Relaxed structures: amorphous Si50B32Y18 oxynitride with 47% N

A learned potential made each cell by melting and quenching, and DFT then relaxed it at 0 K.

A cell of the glass, with its volume free (B13N27O31Si20Y8), relaxed in r2SCAN+rVV10:
99
Lattice="10.5571 0 0 0 10.5571 0 0 0 10.5571" pbc="T T T"
O 8.561 1.666 0.002
Si 2.216 5.004 0.125
Si 9.864 0.607 0.151
Si 3.991 0.89 0.248
O 5.551 1.282 0.17
O 7.437 7.377 0.194
O 0.664 1.49 0.326
O 6.258 4.518 0.548
O 0.902 5.885 0.609
O 3.783 9.923 0.806
Si 1.694 2.578 1.025
O 3.442 4.915 1.094
Si 2.791 8.672 1.054
N 3.165 1.9 1.306
Y 6.774 2.414 1.359
N 9.563 10.133 1.473
Si 8.095 7.605 1.648
N 9.836 7.644 1.574
B 10.456 8.973 1.639
O 3.69 7.579 1.836
Y 5.021 5.905 2.023
Si 0.129 6.207 2.028
N 1.307 9.175 1.951
N 1.126 3.574 2.207
B 8.313 10.194 2.287
N 9.586 4.963 2.432
O 7.617 8.969 2.383
O 7.544 6.325 2.546
B 10.432 3.813 2.742
N 7.86 0.803 2.934
O 5.523 1.36 2.936
B 8.196 5.075 2.86
O 1.154 6.505 3.26
O 1.254 1.047 3.402
Y 3.639 2.377 3.429
Si 1.431 9.978 3.404
N 7.504 4.026 3.498
O 5.063 4.137 3.471
B 6.579 0.834 3.59
O 10.002 2.987 3.818
O 2.988 9.922 3.878
B 6.233 4.025 4.232
B 1.542 5.878 4.391
Si 0.599 2.044 4.503
O 0.339 9.435 4.504
B 3.729 9.226 4.737
N 2.939 5.515 4.769
O 1.905 2.925 4.948
O 6.593 0.788 5.002
Y 8.207 2.351 5.041
N 5.539 7.092 5.164
N 5.003 9.534 5.181
O 4.248 1.471 5.364
N 0.688 5.256 5.432
O 3.012 8.112 5.423
Si 3.97 6.64 5.53
B 5.211 0.447 5.63
B 5.856 8.452 5.648
N 10.312 1.323 5.742
N 6.331 3.771 5.665
Si 2.106 4.319 5.805
Si 0.064 10.237 5.922
N 8.968 6.794 6.143
Y 6.923 5.777 6.49
Si 10.508 6.239 6.646
N 6.915 8.717 6.675
O 1.578 10.137 6.654
Si 2.177 8.613 6.912
Si 8.527 8.169 6.975
N 9.534 9.518 6.966
O 4.032 6.239 7.123
N 5.359 0.415 7.156
N 1.066 7.447 7.208
Y 4.965 2.643 7.258
N 2.746 3.835 7.268
O 3.456 8.927 7.829
Si 6.642 10.07 7.802
Si 3.433 5.119 8.145
N 10.294 5.365 8.13
N 8.003 0.503 8.176
B 9.293 10.351 8.173
B 9.927 4.109 8.292
N 9.675 2.801 8.399
Si 4.309 10.206 8.379
Y 1.32 1.651 8.566
O 8.509 7.875 8.692
N 6.867 3.086 8.776
O 4.731 4.421 8.843
N 6.948 5.95 8.785
Si 8.185 2.088 8.925
N 3.403 0.869 9.128
O 5.69 9.528 9.052
N 10.26 10.478 9.193
O 2.518 5.809 9.279
B 7.578 7.036 9.398
Y 0.4 7.399 9.389
Si 6.306 4.533 9.474
O 1.768 3.506 10.145
O 2.044 8.276 10.241

A cell of the glass, with its volume free (B14N29O32Si22Y7), relaxed in r2SCAN+rVV10:
104
Lattice="10.8395 0 0 0 10.8395 0 0 0 10.8395" pbc="T T T"
O 8.312 5.04 0.029
N 4.525 10.641 0.234
Si 5.932 9.599 0.322
N 1.614 10.543 0.306
Si 9.961 1.07 0.673
Si 9.557 4.283 0.725
N 3.111 8.199 0.723
Si 2.412 4.741 0.83
Si 3.089 9.885 0.811
O 9.049 2.568 1.054
O 5.826 6.144 1.104
O 10.41 8.125 1.423
O 1.701 3.473 1.598
Y 5.154 4.154 1.868
O 3.334 5.491 1.933
O 5.932 9.18 1.924
N 10.109 4.964 2.035
O 10.002 0.895 2.366
O 5.163 1.956 2.376
O 7.136 3.326 2.619
Y 4.499 7.417 2.574
O 3.164 10.007 2.563
Si 8.491 2.259 2.666
O 7.397 1.056 2.869
Si 10.652 8.109 2.994
B 6.352 2.161 3.102
Si 1.745 3.07 3.173
O 1.491 1.482 3.317
N 0.775 9.598 3.333
B 2.207 9.351 3.401
Y 5.205 10.796 3.437
Si 10.696 5.271 3.514
Si 0.274 0.404 3.574
O 3.234 3.465 3.708
N 0.713 6.776 3.652
N 5.081 5.44 3.891
O 9.251 7.871 3.873
O 9.19 2.838 3.996
O 0.775 4.008 4.07
N 2.775 8.347 4.3
B 8.727 6.755 4.524
O 6.046 2.013 4.561
Si 3.72 4.72 4.625
N 9.413 5.451 4.711
N 5.414 8.504 4.882
O 10.522 0.608 5.031
N 7.359 6.895 4.976
Si 1.734 7.12 4.965
Si 6.283 5.566 5.083
O 3.893 10.647 5.144
Si 8.745 3.92 5.154
O 2.642 5.782 5.187
N 7.071 4.08 5.404
B 6.658 8.124 5.357
Si 3.886 9.081 5.493
B 6.405 2.734 5.657
O 4.261 3.927 5.967
O 9.199 3.033 6.519
N 1.114 7.63 6.538
O 5.434 5.901 6.558
O 7.114 8.753 6.643
B 4.823 4.683 6.943
N 9.45 7.973 6.911
B 0.013 8.532 6.928
N 6.493 2.158 6.999
Y 10.775 1.053 7.091
N 3.472 8.522 7.067
B 9.242 6.734 7.449
B 8.296 8.784 7.381
O 0.188 9.753 7.471
Si 8.125 2.384 7.63
B 2.202 8.043 7.567
Y 5.374 7.845 7.957
O 2.614 4.947 8.064
N 8.824 1.004 8.228
N 9.114 5.698 8.219
N 4.978 4.184 8.25
O 0.578 2.891 8.377
Si 5.932 2.857 8.508
O 8.335 9.312 8.612
Y 0.726 5.469 8.658
N 7.559 3.418 8.883
N 1.753 7.793 8.936
Si 3.759 4.87 9.183
Si 7.943 5.006 9.284
O 6.684 6.034 9.269
Si 8.248 10.785 9.451
N 4.198 6.466 9.646
N 5.062 1.979 9.711
B 0.199 2.836 9.661
O 2.728 1.627 10.131
N 6.009 8.321 10.115
N 6.713 0.084 10.24
B 3.755 2.477 10.174
O 10.451 4.002 10.185
B 5.393 0.697 10.282
Si 2.695 7.194 10.271
Y 0.136 8.989 10.447
Si 5.738 6.731 10.459
B 1.604 1.01 10.621
N 0.367 1.74 10.568
N 3.63 3.881 10.63
N 1.672 5.845 10.663
N 9.346 10.6 10.728

A cell of the glass, with its volume free (B13N27O31Si20Y8), relaxed in r2SCAN+rVV10:
99
Lattice="10.7094 0 0 0 10.7094 0 0 0 10.7094" pbc="T T T"
N 0.126 5.486 0.019
O 9.226 0.354 0.1
O 5.296 8.853 0.198
B 8.366 10.033 0.183
Si 2.988 2.887 0.334
N 2.391 4.542 0.396
N 1.728 1.736 0.466
O 3.272 10.388 0.548
Si 7.192 3.683 0.694
Y 10.208 2.006 0.803
N 8.821 4.316 0.923
B 2.079 0.466 0.998
N 6.053 4.797 1.15
B 0.189 6.41 1.158
O 3.9 6.752 1.167
Si 6.526 0.873 1.288
O 1.482 6.98 1.298
N 7.39 10.086 1.412
O 7.429 2.219 1.453
Si 2.663 5.763 1.515
Si 6.248 8.817 1.578
O 3.833 2.695 1.74
N 6.841 7.298 1.668
N 1.482 10.409 2.048
N 9.905 6.614 2.139
Y 2.843 8.661 2.114
O 5.408 1.045 2.447
Si 9.124 5.172 2.401
Si 6.318 5.875 2.416
B 4.403 1.963 2.722
O 5.04 9.138 2.695
N 10.422 1.595 2.993
O 2.455 5.392 3.057
O 7.714 5.426 3.258
Si 0.575 0.181 3.393
O 9.796 4.204 3.532
O 5.167 5.934 3.557
Y 8.738 8.037 3.566
N 4.101 2.133 4.123
Si 10.547 2.845 4.075
N 10.496 9.534 4.121
Si 5.148 8.693 4.314
N 3.462 8.182 4.413
O 6.705 8.279 4.392
N 1.411 3.37 4.533
Si 2.071 4.987 4.596
O 1.65 0.751 4.674
B 5.405 2.399 4.845
Si 2.595 2.151 4.903
N 5.91 3.705 5.02
Si 4.974 5.137 4.996
O 0.97 6.093 5.128
B 2.501 8.526 5.24
O 9.458 2.521 5.329
N 6.222 1.313 5.392
O 9.086 6.687 5.358
O 5.027 9.853 5.448
Y 8.025 4.512 5.455
B 0.075 9.463 5.516
N 3.421 4.953 5.582
B 6.032 10.664 5.785
O 5.865 6.157 5.984
N 1.441 8.888 6.046
Si 10.455 6.326 6.198
O 2.879 2.085 6.517
O 10.06 10.016 6.547
B 9.532 2.282 6.708
O 10.167 4.803 6.772
O 6.952 10.454 6.907
Si 6.881 1.449 6.954
Y 1.295 0.62 7.116
B 1.229 8.046 7.331
N 0.023 2.344 7.435
N 8.233 2.324 7.385
N 10.694 7.405 7.464
N 7.454 4.874 7.593
Si 6.247 6.016 7.572
Y 3.446 3.951 7.75
O 5.651 1.909 7.908
Y 8.571 8.668 7.894
Si 0.05 3.908 8.066
O 2.359 8.025 8.155
O 6.77 7.381 8.295
O 4.932 5.555 8.46
Si 7.949 3.624 8.558
B 2.721 9.281 8.629
N 1.471 4.438 8.767
O 1.781 10.213 8.806
O 4.068 9.59 8.859
N 9.501 3.929 9.282
Si 5.484 2.204 9.514
N 3.955 2.797 9.667
N 6.882 3.189 9.804
O 8.302 9.074 9.944
B 1.361 4.885 10.111
Si 4.571 10.2 10.274
N 5.714 0.755 10.437
Y 5.533 6.561 10.373
B 9.671 4.682 10.492

A cell of the glass, with its volume free (B14N29O32Si22Y7), relaxed in r2SCAN+rVV10:
104
Lattice="10.8742 0 0 0 10.8742 0 0 0 10.8742" pbc="T T T"
B 1.049 7.515 0.028
N 9.115 2.628 0.079
N 10.733 0.433 0.193
N 0.287 8.758 0.169
Si 7.685 3.545 0.255
B 9.777 8.333 0.314
Si 2.271 3.27 0.441
B 5.331 6.652 0.4
O 2.698 1.75 0.468
N 6.152 10.091 0.521
N 9.416 6.984 0.682
N 6.608 7.349 0.742
Y 10.293 4.953 0.921
N 1.433 6.528 1.041
Y 8.236 0.528 1.055
Si 2.916 5.519 1.102
O 4.026 0.046 1.239
O 6.826 2.47 1.177
N 7.967 4.823 1.431
N 4.405 6.305 1.501
Si 7.952 6.566 1.489
B 0.234 0.184 1.653
B 2.755 0.922 1.683
N 2.424 4.062 1.985
Si 5.365 10.226 2.097
N 1.508 0.29 2.193
O 9.943 10.707 2.415
B 1.242 6.61 2.471
O 4.564 8.867 2.508
Si 4.096 7.344 2.807
O 3.326 1.624 2.853
O 0.044 5.966 2.93
N 6.401 0.16 3.133
Si 3.27 3.212 3.24
Y 6.762 3.562 3.152
N 2.43 6.844 3.167
N 8.172 7.025 3.191
O 10.559 8.434 3.247
O 4.704 3.805 3.576
B 9.963 9.732 3.621
Si 9.854 7.029 3.702
B 7.716 8.225 3.924
N 8.545 9.431 4.065
Y 1.549 0.731 4.471
N 4.493 7.108 4.458
Si 7.097 10.273 4.496
O 2.282 3.004 4.575
O 8.194 3.515 4.732
N 6.495 8.624 4.665
O 10.727 10.321 4.711
Si 2.808 6.811 4.836
B 5.242 8.137 5.074
N 9.992 6.761 5.33
O 2.764 5.362 5.507
N 1.998 8.106 5.474
O 7.177 0.303 5.856
Si 2.06 3.973 5.921
O 0.468 4.265 5.854
O 4.61 8.789 6.206
O 2.73 10.691 6.166
Si 8.387 3.502 6.334
Y 10.683 8.659 6.258
Si 10.461 5.549 6.362
Si 2.959 9.094 6.384
O 0.541 1.386 6.535
N 9.04 2.028 6.962
O 6.927 3.52 7.044
O 9.211 4.749 7.016
Si 7.913 0.782 7.231
N 2.682 3.223 7.264
B 10.407 1.766 7.353
O 0.606 6.363 7.382
O 4.544 1.768 7.603
B 4.028 3.114 7.687
O 6.55 6.013 7.73
N 2.37 8.641 7.927
O 8.841 10.528 7.945
Y 2.201 1.089 7.972
O 3.17 6.112 8.089
Si 6.445 4.513 8.249
Si 1.835 7.034 8.181
Y 5.33 7.702 8.175
O 9.757 8.247 8.203
O 6.754 1.082 8.344
N 4.792 4.049 8.438
B 5.458 1.356 8.569
O 10.849 1.858 8.721
Si 8.632 9.151 8.864
N 6.983 8.801 8.998
B 2.701 9.462 9.149
Si 3.933 5.244 9.286
N 4.061 9.49 9.517
N 1.686 10.367 9.599
O 7.166 4.107 9.694
O 1.379 7.017 9.699
O 4.93 1.176 9.823
N 4.939 6.387 9.971
Si 10.522 1.98 10.341
N 2.972 4.581 10.508
B 0.64 10.11 10.478
Si 4.705 10.618 10.558
Si 7.029 8.747 10.692
N 8.714 9.278 10.724
O 0.7 3.229 10.797

A cell of the glass, with its volume free (B13N27O31Si20Y8), relaxed in r2SCAN+rVV10:
99
Lattice="10.7553 0 0 0 10.7553 0 0 0 10.7553" pbc="T T T"
O 10.066 9.141 0.042
O 4.367 8.469 0.279
Y 1.479 10.369 0.478
Y 9.411 5.501 0.583
N 5.957 6.523 0.857
N 4.511 1.077 1.03
N 7.53 4.081 0.988
O 4.86 4.105 1.069
O 7.173 1.518 1.151
O 1.523 1.507 1.363
Si 6.158 4.975 1.455
Si 4.674 7.441 1.507
Si 9.614 8.856 1.643
Y 3.244 2.849 1.797
N 0.924 5.345 1.806
O 9.644 7.284 1.836
O 8.118 9.467 1.848
B 2.095 5.985 1.899
Si 5.854 1.051 2.056
N 3.264 6.556 2.111
O 2.549 9.503 2.266
O 9.949 3.703 2.403
N 10.708 9.974 2.357
B 0.449 4.259 2.564
Y 10.721 1.508 2.903
N 6.199 10.392 2.944
N 5.076 8.095 3.005
B 7.593 9.848 3.047
O 6.43 5.216 3.07
N 5.583 2.246 3.258
Y 7.807 3.219 3.256
Si 1.317 9.616 3.265
N 1.335 3.494 3.492
B 5.323 9.366 3.473
O 8.886 1.499 4.099
O 1.541 0.343 4.162
B 2.278 3.81 4.335
N 8.237 9.799 4.332
Y 3.464 7.496 4.435
N 1.214 8.319 4.367
B 5.619 1.668 4.549
Si 6.795 5.923 4.491
O 7.329 7.405 4.718
O 4.619 9.539 4.754
N 3.406 3.912 5.034
N 7.999 4.778 4.953
B 0.092 8.206 5.068
Si 8.029 0.488 5.324
N 4.434 1.202 5.323
O 5.353 5.815 5.268
O 6.773 1.701 5.356
B 4.05 10.584 5.441
Si 8.008 8.587 5.702
Si 1.684 0.467 5.809
N 9.794 8.137 5.905
Si 3.734 2.548 6.141
O 2.9 10.185 6.144
O 0.134 0.299 6.238
Si 4.274 4.984 6.189
B 8.131 4.858 6.266
N 2.165 1.944 6.512
N 7.346 10.046 6.522
O 8.832 1.361 6.636
N 3.277 6.207 6.66
B 10.157 1.264 6.913
N 4.773 3.564 7.087
O 1.21 7.643 7.296
N 7.643 7.784 7.408
Si 10.412 7.958 7.53
B 1.381 2.534 7.572
N 7.98 4.868 7.571
Y 7.084 2.686 7.7
N 0.02 2.174 7.829
Si 2.46 6.854 7.962
Si 7.096 9.287 8.033
O 2.045 3.465 8.318
Si 8.194 6.445 8.332
O 9.856 6.676 8.341
O 10.336 9.394 8.303
O 3.228 8.042 8.741
O 5.602 9.268 8.704
O 1.967 5.804 9.168
O 7.991 10.04 9.245
O 5.458 6.041 9.26
Si 10.045 2.417 9.417
N 8.392 2.405 9.492
Y 4.407 4.244 9.459
Si 4.22 9.027 9.516
Si 9.564 10.074 9.561
O 5.975 2.768 9.677
Si 1.468 4.287 9.656
N 3.424 10.546 9.767
N 7.801 6.461 9.95
O 10.344 0.744 9.968
N 10.68 3.845 10.069
B 6.404 6.411 10.196
B 4.085 0.455 10.709
Si 7.285 2.711 10.713
O 2.619 3.823 10.7

A cell of the glass, with its volume free (B13N28O32Si22Y7), relaxed in r2SCAN+rVV10:
102
Lattice="10.8012 0 0 0 10.8012 0 0 0 10.8012" pbc="T T T"
Si 2.259 7.126 0.049
N 4.067 0.033 0.091
Si 9.899 6.351 0.147
O 8.183 2.696 0.359
N 1.678 4.041 0.437
N 9.052 7.757 0.598
B 1.438 2.632 0.704
Si 9.629 3.155 0.681
O 0.767 6.509 0.722
Si 4.191 1.65 0.798
O 2.532 1.863 0.812
Si 2.736 10.009 0.771
N 9.903 4.793 0.922
N 0.099 2.158 0.959
Y 6.608 4.071 0.979
N 3.082 8.304 1.013
O 5.454 5.947 1.438
Si 0.731 4.958 1.542
Si 3.948 5.446 1.628
O 5.899 8.676 1.862
Y 0.178 0.036 1.958
N 4.814 1.507 2.347
Si 9.372 8.146 2.32
O 2.341 10.523 2.264
O 4.094 4.043 2.421
B 3.163 7.799 2.377
O 0.044 8.762 2.424
N 2.932 6.403 2.552
O 9.219 6.63 2.92
N 8.312 9.193 3.143
N 7.477 4.452 3.244
N 1.011 4.921 3.152
Si 6.723 8.592 3.23
Si 4.307 2.737 3.409
O 3.388 8.513 3.529
B 1.973 5.908 3.562
Y 3.914 10.783 3.711
O 10.016 0.756 3.82
Si 8.046 5.956 3.882
O 6.82 7.096 3.902
N 3.016 2.104 4.274
O 5.967 9.69 4.342
O 5.591 2.894 4.434
Si 7.141 3.397 4.497
B 9.898 1.887 4.607
N 1.925 6.48 4.855
N 8.396 2.152 5.003
Si 2.893 7.821 4.987
Y 8.7 10.226 5.101
N 0.182 2.585 5.165
Y 0.195 4.977 5.275
N 8.868 5.682 5.337
Si 1.843 2.282 5.445
O 1.96 9.121 5.467
O 4.301 7.742 5.792
B 5.831 9.853 5.753
O 4.595 10.605 5.971
B 0.799 8.912 6.176
N 7.23 3.781 6.277
O 10.531 9.727 6.256
B 8.157 2.619 6.36
O 2.191 0.987 6.506
O 2.136 3.601 6.459
O 5.341 5.383 6.458
B 8.433 5.147 6.606
N 6.878 9.549 6.628
B 6.042 4.346 7.013
Si 3.585 0.46 7.119
Si 4.673 6.759 7.079
O 0.825 7.888 7.14
O 8.959 2.168 7.398
N 9.609 4.489 7.391
O 7.667 5.972 7.499
O 3.168 6.358 7.562
B 9.936 3.112 7.668
Si 1.675 3.811 8.012
Si 1.75 6.861 8.084
O 5.66 3.789 8.194
N 0.933 5.365 8.185
Si 6.556 8.847 8.157
N 4.42 1.388 8.294
O 0.354 2.796 8.278
B 10.301 5.365 8.325
N 5.475 7.552 8.297
O 3.279 10.061 8.253
Y 0.64 9.694 8.862
Si 4.545 2.951 9.033
Si 7.898 6.434 9.011
N 2.967 3.716 9.098
O 5.891 9.963 9.215
N 9.615 6.159 9.287
N 7.776 8.17 9.257
Si 4.484 10.75 9.278
N 1.725 7.806 9.452
O 9.595 9.714 9.938
O 7.065 5.715 10.211
B 8.821 8.652 10.19
B 2.689 4.481 10.331
N 5.005 2.797 10.652
N 3.33 5.749 10.758
Y 5.727 7.554 10.777
O 1.363 10.261 10.764
